Relaxed structures: NiAl(110) on ZrO2-ended BaZrO3(001) (cubic perovskite structure)

The metal film is strained to fit the substrate, and the learned potential PET-MAD placed it. DFT then relaxed the substrate's upper half and the film's two nearest planes, with the rest of the film rigid.

The substrate's slab alone (8 Ba, 24 O and 8 Zr atoms), relaxed in r2SCAN+rVV10:
40
Lattice="4.1933 4.1933 0 -8.3866 8.3866 0 0 0 25.8916" pbc="T T F"
O -2.095 2.1 5.5
O 2.098 2.1 5.5
O -6.288 6.293 5.5
O -2.095 6.293 5.5
Ba -0.001 4.19 5.616
Ba -4.195 8.383 5.616
Ba -0.001 8.383 5.616
Ba -4.195 12.576 5.616
Zr -2.097 2.097 7.541
O 0 2.097 7.541
Zr 2.097 2.097 7.541
O -2.097 4.193 7.541
O 2.097 4.193 7.541
Zr -6.29 6.29 7.541
O -4.193 6.29 7.541
Zr -2.097 6.29 7.541
O 0 6.29 7.541
O -6.29 8.387 7.541
O -2.097 8.387 7.541
O -4.193 10.483 7.541
O 2.096 2.096 9.697
O -2.098 6.289 9.697
O 2.096 6.289 9.697
O -2.098 10.482 9.697
Ba 0 4.193 9.779
Ba 4.193 4.193 9.779
Ba -4.194 8.386 9.779
Ba 0 8.386 9.779
O -0.001 2.095 11.703
Zr 2.096 2.095 11.671
O -2.098 4.192 11.702
O 2.095 4.192 11.702
O -4.194 6.288 11.703
Zr -2.098 6.288 11.671
O -0.001 6.288 11.703
Zr 2.096 6.288 11.671
O -6.292 8.385 11.702
O -2.098 8.385 11.702
O -4.194 10.482 11.703
Zr -2.098 10.482 11.671

The strained film alone (24 Al and 24 Ni atoms), relaxed in r2SCAN+rVV10:
48
Lattice="4.1933 4.1933 0 -8.3866 8.3866 0 0 0 25.8916" pbc="T T F"
Al -0.316 2.757 13.874
Al 1.781 4.854 13.874
Al -3.111 5.553 13.874
Al -1.015 7.649 13.874
Al -5.907 8.348 13.874
Al -3.81 10.445 13.874
Ni 0.033 0.31 14.084
Ni 2.13 2.407 14.084
Ni -2.762 3.106 14.084
Ni -0.666 5.202 14.084
Ni -5.558 5.901 14.084
Ni -3.461 7.998 14.084
Al 1.081 1.359 15.946
Al 3.178 3.455 15.946
Al -1.714 4.154 15.946
Al 0.383 6.251 15.946
Al -4.51 6.95 15.946
Al -2.413 9.046 15.946
Ni -1.365 1.708 15.981
Ni 0.732 3.805 15.981
Ni -4.16 4.504 15.981
Ni -2.063 6.6 15.981
Ni -6.956 7.299 15.981
Ni -4.859 9.396 15.981
Ni 0.033 0.31 17.937
Ni 2.13 2.407 17.937
Al -0.316 2.756 17.937
Ni -2.762 3.106 17.937
Al 1.78 4.853 17.937
Ni -0.666 5.203 17.937
Al -3.112 5.552 17.937
Ni -5.558 5.902 17.937
Al -1.015 7.649 17.937
Ni -3.461 7.998 17.937
Al -5.907 8.348 17.937
Al -3.811 10.444 17.937
Al 1.081 1.359 19.957
Ni -1.365 1.708 19.957
Al 3.178 3.455 19.957
Ni 0.732 3.805 19.957
Al -1.714 4.154 19.957
Ni -4.16 4.504 19.957
Al 0.383 6.251 19.957
Ni -2.063 6.6 19.957
Al -4.51 6.95 19.957
Ni -6.956 7.299 19.957
Al -2.413 9.046 19.957
Ni -4.859 9.396 19.957
